Relaxed structures: Ti2MoCo9

One point defect at a time was put into Ti2MoCo9: Co vacancy (site 1 of 3); Co vacancy (site 2 of 3). The perfect cell has 36 atoms. Its lattice was held, and the atoms relaxed.

Ti2MoCo9 (R3m), relaxed in r2SCAN:
{"group": "R3m", "cell": {"a": 5.026, "c": 18.317}, "sites": [["Co", "9b", 0.0137, 0.5069, 0.0027], ["Co", "9b", 0.1673, 0.3346, 0.1138], ["Co", "9b", 0.1745, 0.3491, 0.8904], ["Mo", "3a", 0, 0, 0.5614], ["Ti", "3a", 0, 0, 0.7803], ["Ti", "3a", 0, 0, 0.9986]]}

Ti2MoCo9 (R3m), relaxed in PBEsol:
{"group": "R3m", "cell": {"a": 5.008, "c": 18.246}, "sites": [["Co", "9b", 0.0135, 0.5067, 0.0026], ["Co", "9b", 0.1672, 0.3344, 0.1138], ["Co", "9b", 0.1741, 0.3483, 0.8904], ["Mo", "3a", 0, 0, 0.5613], ["Ti", "3a", 0, 0, 0.7803], ["Ti", "3a", 0, 0, 0.9987]]}

A neutral Co vacancy (site 1 of 3) in Ti2MoCo9 (R3m), 36-atom cell, relaxed in r2SCAN:
35
Lattice="-2.5128 1.4508 6.1058 5.0256 -2.9016 6.1058 0 8.7047 0" pbc="T T T"
Co 0.005 4.281 0.051
Co 1.285 -0.72 2.098
Co 0.009 1.451 2.1
Co 1.26 3.619 2.1
Ti 0.007 5.804 2.078
Co 1.124 0.685 4.102
Co 2.482 3.036 4.102
Co -1.352 5.049 4.099
Co 1.304 5.09 4.104
Co -0.007 7.316 4.109
Co -1.243 9.383 4.104
Mo 2.558 -1.389 4.173
Mo 0.005 2.899 4.184
Ti 2.567 1.42 5.963
Co 1.212 -0.685 6.146
Co 3.712 3.645 6.146
Ti -0.005 5.805 6.091
Co 3.834 -0.694 6.156
Co 0.006 1.403 6.163
Co 1.301 3.646 6.163
Co -1.301 3.652 6.162
Co 2.505 5.749 6.151
Co -1.214 8.013 6.151
Co 1.299 0.717 8.155
Co 3.764 0.729 8.195
Co 2.541 2.869 8.155
Co 1.266 5.05 8.203
Co 3.76 5.072 8.188
Ti 2.515 7.248 8.183
Co 0 7.265 8.188
Ti 0.04 2.879 8.272
Co 2.489 0.097 10.204
Co 1.199 6.503 10.215
Mo 2.482 4.282 10.278
Ti 2.509 -1.447 12.197

A neutral Co vacancy (site 1 of 3) in Ti2MoCo9 (R3m), 36-atom cell, relaxed in PBEsol:
35
Lattice="-2.504 1.4457 6.0821 5.008 -2.8914 6.0821 0 8.6741 0" pbc="T T T"
Co 0.006 4.265 0.05
Co 1.279 -0.716 2.089
Co 0.012 1.446 2.092
Co 1.257 3.603 2.092
Ti 0.008 5.783 2.07
Co 1.121 0.686 4.087
Co 2.471 3.023 4.087
Co -1.348 5.031 4.083
Co 1.298 5.075 4.09
Co -0.008 7.285 4.092
Co -1.243 9.35 4.09
Mo 2.545 -1.384 4.154
Mo 0 2.891 4.166
Ti 2.564 1.411 5.931
Co 1.209 -0.684 6.122
Co 3.821 -0.692 6.132
Co 0.008 1.401 6.141
Co -1.296 3.639 6.14
Co 1.295 3.63 6.141
Co 3.7 3.632 6.122
Co 2.497 5.732 6.127
Ti -0.005 5.784 6.068
Co -1.211 7.983 6.127
Co 1.297 0.717 8.121
Co 2.532 2.855 8.121
Co 3.748 0.727 8.164
Ti 0.044 2.866 8.249
Co 1.259 5.034 8.172
Co 3.744 5.053 8.159
Co 0.001 7.242 8.159
Ti 2.508 7.221 8.152
Co 2.481 0.097 10.165
Mo 2.471 4.271 10.236
Co 1.199 6.484 10.174
Ti 2.5 -1.442 12.15

A neutral Co vacancy (site 2 of 3) in Ti2MoCo9 (R3m), 36-atom cell, spin-polarized, relaxed in r2SCAN:
35
Lattice="-2.5128 1.4508 6.1058 5.0256 -2.9016 6.1058 0 8.7047 0" pbc="T T T"
Co 0.005 4.3 0.045
Co 1.287 -0.68 2.084
Co -0.004 1.455 2.083
Co 1.23 3.65 2.111
Ti -0.003 5.805 2.074
Co -1.201 0.696 4.084
Co 1.233 0.713 4.07
Co 2.507 2.995 4.088
Co -1.301 5.047 4.087
Co 1.276 5.066 4.105
Co 0.005 7.308 4.087
Mo 0 2.918 4.231
Mo 2.498 7.246 4.231
Ti 2.538 1.452 6.045
Co 3.752 3.637 6.131
Ti 0.014 5.795 6.109
Co 3.799 -0.715 6.177
Co 0.005 1.42 6.177
Co -1.308 3.66 6.165
Co 1.344 3.655 6.17
Co 2.532 5.713 6.17
Co -1.209 8.002 6.151
Co 1.201 8.008 6.165
Co 1.251 0.726 8.189
Co 3.745 0.676 8.19
Co 2.536 2.926 8.158
Ti 0.067 3.037 8.193
Co 3.759 5.045 8.158
Ti 2.429 7.129 8.193
Co -0.033 7.265 8.217
Co 2.512 0.027 10.176
Co 1.309 2.143 10.19
Co 1.172 6.487 10.193
Mo 2.499 4.36 10.294
Ti 2.524 7.231 12.151

A neutral Co vacancy (site 2 of 3) in Ti2MoCo9 (R3m), 36-atom cell, spin-polarized, relaxed in PBEsol:
35
Lattice="-2.504 1.4457 6.0821 5.008 -2.8914 6.0821 0 8.6741 0" pbc="T T T"
Co 0.006 4.292 0.033
Co 1.264 -0.699 2.077
Co -0.003 1.452 2.079
Co 1.213 3.631 2.088
Ti -0.006 5.786 2.07
Co 1.199 0.692 4.084
Co 2.514 2.97 4.081
Co -1.293 5.036 4.1
Co 1.303 5.031 4.074
Co 0 7.276 4.1
Co -1.201 9.356 4.075
Mo 2.503 -1.44 4.168
Mo -0.005 2.889 4.168
Ti 2.507 1.437 6.05
Co 3.805 -0.694 6.131
Co 0 1.389 6.131
Co 1.322 3.642 6.123
Co 3.712 3.64 6.134
Co -1.298 3.652 6.138
Co 2.515 5.709 6.123
Ti 0.03 5.766 6.123
Co -1.21 7.969 6.115
Co 1.197 7.972 6.138
Co 2.521 2.893 8.148
Co 3.764 5.044 8.148
Co 1.245 0.723 8.161
Co 3.741 0.7 8.159
Ti 0.029 2.95 8.155
Ti 2.468 7.174 8.155
Co -0.034 7.254 8.17
Co 2.504 0.061 10.166
Co 1.313 2.145 10.157
Mo 2.49 4.345 10.203
Co 1.189 6.458 10.163
Ti 2.513 -1.444 12.132
